Relaxed structures: P63/mmc WB2(0001) on I-42d CuAlSe2(110)

11 cells of WB2(0001) on 2 of CuAlSe2(110), with [5-4-10] along [1-10]; the film is strained by +3.4% and −2.4% in the plane and −0.1% along its normal. The learned potential PET-MAD placed the film on the substrate, for up to three pairs of terminations. DFT then relaxed up to 6 Å on each side of the interface, with the rest of the substrate held and the rest of the film rigid, and the same atoms of each slab alone.

The interface (24 Al, 88 B, 24 Cu, 48 Se and 44 W atoms), relaxed in r2SCAN+rVV10:
228
Lattice="4.59 6.4109 0 -8.9543 6.4109 0 0 0 50.4" pbc="T T F"
Se -3.34 2.434 6.976
Se -5.522 8.845 6.976
Se -7.859 5.699 7.372
Se -1.087 5.699 7.372
Cu -1.486 3.404 7.983
Al -5.881 6.84 8.017
Al 0.891 6.84 8.017
Cu -3.668 9.815 7.983
Cu -6.414 9.324 9.119
Cu 0.358 9.324 9.119
Se -4.434 5.476 9.309
Se 2.338 5.476 9.309
Al -2.228 6.397 9.324
Al 4.544 6.397 9.324
Se 0.108 2.388 9.38
Se -2.075 8.799 9.38
Cu -5.559 6.386 11.232
Cu 1.213 6.386 11.232
Se -3.317 2.397 11.314
Al -1.056 3.22 11.29
Se -1.074 5.612 11.305
Se -5.499 8.808 11.314
Al -3.239 9.631 11.29
Se -3.256 12.023 11.305
Cu 0 0 13.268
Se 0.033 2.411 13.26
Al -4.477 3.205 13.268
Al 2.295 3.205 13.268
Se -4.454 5.603 13.276
Se 2.318 5.603 13.276
Cu -2.182 6.411 13.268
Se -2.149 8.822 13.26
Cu -1.091 3.205 15.24
Se -7.83 5.616 15.248
Se -1.058 5.616 15.248
Al -5.568 6.411 15.24
Al 1.204 6.411 15.24
Se -5.545 8.809 15.231
Se 1.227 8.809 15.231
Cu -3.273 9.616 15.24
Al 0 0 17.211
Se 0.023 2.397 17.219
Cu -4.477 3.206 17.211
Cu 2.295 3.205 17.211
Se -4.444 5.616 17.203
Se 2.328 5.616 17.203
Al -2.182 6.411 17.211
Se -2.159 8.809 17.219
Se -3.353 2.411 19.19
Al -1.091 3.205 19.182
Se -1.068 5.603 19.174
Cu -5.568 6.411 19.182
Cu 1.204 6.411 19.182
Se -5.535 8.822 19.19
Al -3.273 9.616 19.182
Se -3.25 12.014 19.174
Se 0.033 2.411 21.145
Se -2.149 8.822 21.145
Cu 0 0 21.153
Al -4.477 3.206 21.153
Al 2.295 3.205 21.153
Se -4.454 5.603 21.161
Se 2.318 5.603 21.161
Cu -2.182 6.411 21.153
Cu -1.091 3.205 23.124
Se -7.83 5.616 23.132
Se -1.058 5.616 23.132
Al -5.568 6.411 23.124
Al 1.204 6.411 23.124
Se -5.545 8.809 23.116
Se 1.227 8.809 23.116
Cu -3.273 9.616 23.124
Cu 2.279 3.309 25.026
Al 4.509 6.452 25.032
Se 0.046 2.44 25.103
Cu -4.47 3.2 25.069
Se -4.415 5.584 25.07
Al -2.155 6.413 25.124
Se -2.124 8.805 25.095
Se 2.246 5.686 25.154
Cu -5.648 6.42 26.902
Se -5.458 8.805 26.883
Se -3.339 12.04 26.954
Se -3.386 2.448 27.053
Al -1.132 3.19 27.055
Al -3.224 9.643 27.06
Se -1.142 5.639 27.191
Cu 1.141 6.462 27.233
Se 2.069 5.121 29.144
Cu -2.591 5.992 29.099
Se -0.363 2.33 29.193
Al -3.503 3.527 29.229
Al -5.949 9.167 29.181
Se -1.99 9.252 29.173
Cu -4.198 11.817 29.178
Se -5.561 6.056 29.29
W 0.903 3.596 31.117
W -2.308 11.16 31.082
W 0.043 0.706 31.233
W -1.878 2.983 31.217
W -3.956 5.354 31.16
W -1.062 5.953 31.238
W 1.729 6.559 31.222
W -5.954 7.654 31.203
W -3.174 8.203 31.194
W -0.278 8.766 31.196
W -5.169 10.648 31.22
B -1.556 1.31 32.717
B 1.329 1.905 32.669
B -3.574 3.619 32.667
B -0.692 4.234 32.69
B 2.166 4.837 32.682
B -5.611 5.935 32.677
B -2.717 6.548 32.697
B 0.15 7.151 32.736
B -4.761 8.903 32.7
B -1.896 9.456 32.663
B -3.892 11.822 32.685
B 0.938 3.617 33.319
B -3.974 5.337 33.33
B -1.096 5.949 33.342
B -3.135 8.275 33.33
B -0.251 8.877 33.326
B -5.146 10.619 33.348
B -2.275 11.18 33.3
B 0.081 0.705 33.35
B -1.958 3.041 33.352
B 1.772 6.538 33.352
B -6.01 7.705 33.358
W 1.326 1.919 34.93
W -3.585 3.648 34.945
W -0.687 4.219 34.938
W 2.174 4.811 34.923
W -5.61 5.964 34.899
W -2.734 6.561 34.947
W -1.88 9.483 34.912
W -3.884 11.793 34.948
W -1.551 1.321 34.951
W 0.153 7.151 34.957
W -4.751 8.89 34.954
B 0.078 0.748 36.529
B -0.315 2.49 36.529
B -1.947 3.079 36.529
B 0.933 3.662 36.529
B -5.219 4.239 36.529
B -2.339 4.822 36.529
B -3.972 5.41 36.529
B 0.541 5.404 36.529
B -1.092 5.993 36.529
B 3.42 5.987 36.529
B -7.244 6.57 36.529
B 1.788 6.576 36.529
B -4.364 7.153 36.529
B -5.997 7.741 36.529
B -1.484 7.736 36.529
B -3.117 8.324 36.529
B 1.396 8.319 36.529
B -0.237 8.907 36.529
B -6.389 9.484 36.529
B -3.509 10.067 36.529
B -5.142 10.655 36.529
B -2.262 11.238 36.529
W -1.558 1.322 38.117
W 1.321 1.905 38.117
W -3.583 3.653 38.117
W -0.704 4.236 38.117
W 2.176 4.819 38.117
W -5.608 5.984 38.117
W -2.728 6.567 38.117
W 0.152 7.15 38.117
W -4.753 8.898 38.117
W -1.873 9.481 38.117
W -3.898 11.812 38.117
B 0.075 0.716 39.676
B -1.949 3.047 39.676
B 0.93 3.63 39.676
B -3.974 5.379 39.676
B -1.094 5.962 39.676
B 1.785 6.544 39.676
B -5.999 7.71 39.676
B -3.119 8.293 39.676
B -0.239 8.876 39.676
B -5.144 10.624 39.676
B -2.264 11.207 39.676
B -1.558 1.323 40.326
B 1.322 1.906 40.326
B -3.583 3.654 40.326
B -0.703 4.237 40.326
B 2.177 4.82 40.326
B -5.608 5.985 40.326
B -2.728 6.568 40.326
B 0.152 7.151 40.326
B -4.753 8.899 40.326
B -1.873 9.482 40.326
B -3.898 11.813 40.326
W 0.072 0.71 41.912
W -1.952 3.042 41.912
W 0.927 3.624 41.912
W -3.977 5.373 41.912
W -1.097 5.956 41.912
W 1.783 6.538 41.912
W -6.002 7.704 41.912
W -3.122 8.287 41.912
W -0.242 8.87 41.912
W -5.147 10.618 41.912
W -2.267 11.201 41.912
B -1.562 1.286 43.489
B 1.317 1.869 43.489
B -0.315 2.456 43.475
B -3.587 3.617 43.489
B -5.22 4.204 43.475
B -0.707 4.2 43.489
B -2.34 4.787 43.475
B 2.172 4.783 43.489
B 0.54 5.37 43.475
B -5.612 5.948 43.489
B 3.42 5.953 43.475
B -7.244 6.536 43.475
B -2.732 6.531 43.489
B -4.364 7.118 43.475
B 0.148 7.114 43.489
B -1.485 7.701 43.475
B 1.395 8.284 43.475
B -4.757 8.862 43.489
B -6.389 9.45 43.475
B -1.877 9.445 43.489
B -3.509 10.033 43.475
B -3.902 11.776 43.489

The strained slab of P63/mmc WB2(0001) alone (88 B and 44 W atoms), relaxed in r2SCAN+rVV10:
132
Lattice="4.59 6.4109 0 -8.9543 6.4109 0 0 0 25.6" pbc="T T F"
W 0.032 0.706 6.645
W -1.993 3.037 6.645
W 0.887 3.62 6.645
W -4.018 5.368 6.645
W -1.138 5.951 6.645
W 1.742 6.534 6.645
W -6.043 7.699 6.645
W -3.163 8.282 6.645
W -0.283 8.865 6.645
W -5.188 10.613 6.645
W -2.308 11.196 6.645
B -1.598 1.321 8.133
B 1.282 1.904 8.133
B -3.623 3.653 8.133
B -0.743 4.236 8.133
B 2.137 4.819 8.133
B -5.648 5.984 8.133
B -2.768 6.567 8.133
B 0.112 7.15 8.133
B -4.793 8.898 8.133
B -1.913 9.481 8.133
B -3.938 11.812 8.133
B 0.033 0.724 8.763
B -1.991 3.055 8.763
B 0.888 3.638 8.763
B -4.016 5.386 8.763
B -1.136 5.969 8.763
B 1.744 6.552 8.763
B -6.041 7.718 8.763
B -3.161 8.3 8.763
B -0.281 8.883 8.763
B -5.186 10.632 8.763
B -2.306 11.214 8.763
W -1.592 1.326 10.377
W 1.288 1.909 10.377
W -3.617 3.658 10.377
W -0.737 4.24 10.377
W 2.143 4.823 10.377
W -5.642 5.989 10.377
W -2.762 6.572 10.377
W 0.118 7.154 10.377
W -4.786 8.903 10.377
W -1.907 9.486 10.377
W -3.932 11.817 10.377
B 0.039 0.758 11.967
B -0.353 2.501 11.968
B -1.985 3.089 11.967
B 0.895 3.672 11.967
B -5.257 4.249 11.968
B -2.377 4.832 11.968
B -4.01 5.42 11.967
B 0.502 5.415 11.968
B -1.13 6.003 11.967
B 3.382 5.997 11.968
B -7.282 6.58 11.968
B 1.75 6.586 11.967
B -4.402 7.163 11.968
B -1.522 7.746 11.968
B -6.035 7.752 11.967
B -3.155 8.334 11.967
B 1.357 8.329 11.968
B -0.275 8.917 11.967
B -6.427 9.494 11.968
B -3.547 10.077 11.968
B -5.18 10.666 11.967
B -2.3 11.248 11.967
W -1.597 1.332 13.556
W 1.283 1.915 13.556
W -3.621 3.663 13.556
W -0.742 4.246 13.556
W 2.138 4.829 13.556
W -5.646 5.994 13.556
W -2.766 6.577 13.556
W 0.113 7.16 13.556
W -4.791 8.909 13.556
W -1.911 9.491 13.556
W -3.936 11.823 13.556
B 0.037 0.726 15.114
B -1.988 3.058 15.114
B 0.892 3.64 15.114
B -4.012 5.389 15.114
B -1.133 5.972 15.114
B 1.747 6.554 15.114
B -6.037 7.72 15.114
B -3.157 8.303 15.114
B -0.278 8.886 15.114
B -5.182 10.634 15.114
B -2.302 11.217 15.114
B -1.596 1.333 15.765
B 1.283 1.916 15.765
B -3.621 3.664 15.765
B -0.741 4.247 15.765
B 2.138 4.83 15.765
B -5.646 5.995 15.765
B -2.766 6.578 15.765
B 0.114 7.161 15.765
B -4.791 8.909 15.765
B -1.911 9.492 15.765
B -3.936 11.824 15.765
W 0.034 0.721 17.35
W -1.991 3.052 17.35
W 0.889 3.635 17.35
W -4.015 5.383 17.35
W -1.135 5.966 17.35
W 1.744 6.549 17.35
W -6.04 7.714 17.35
W -3.16 8.297 17.35
W -0.28 8.88 17.35
W -5.185 10.628 17.35
W -2.305 11.211 17.35
B -1.601 1.296 18.927
B 1.279 1.879 18.927
B -0.353 2.466 18.914
B -3.625 3.627 18.927
B -5.258 4.215 18.914
B -0.746 4.21 18.927
B -2.378 4.797 18.914
B 2.134 4.793 18.927
B 0.502 5.38 18.914
B -5.65 5.958 18.927
B 3.382 5.963 18.914
B -7.283 6.546 18.914
B -2.77 6.541 18.927
B -4.403 7.129 18.914
B 0.109 7.124 18.927
B -1.523 7.712 18.914
B 1.357 8.294 18.914
B -4.795 8.873 18.927
B -6.428 9.46 18.914
B -1.915 9.455 18.927
B -3.548 10.043 18.914
B -3.94 11.787 18.927
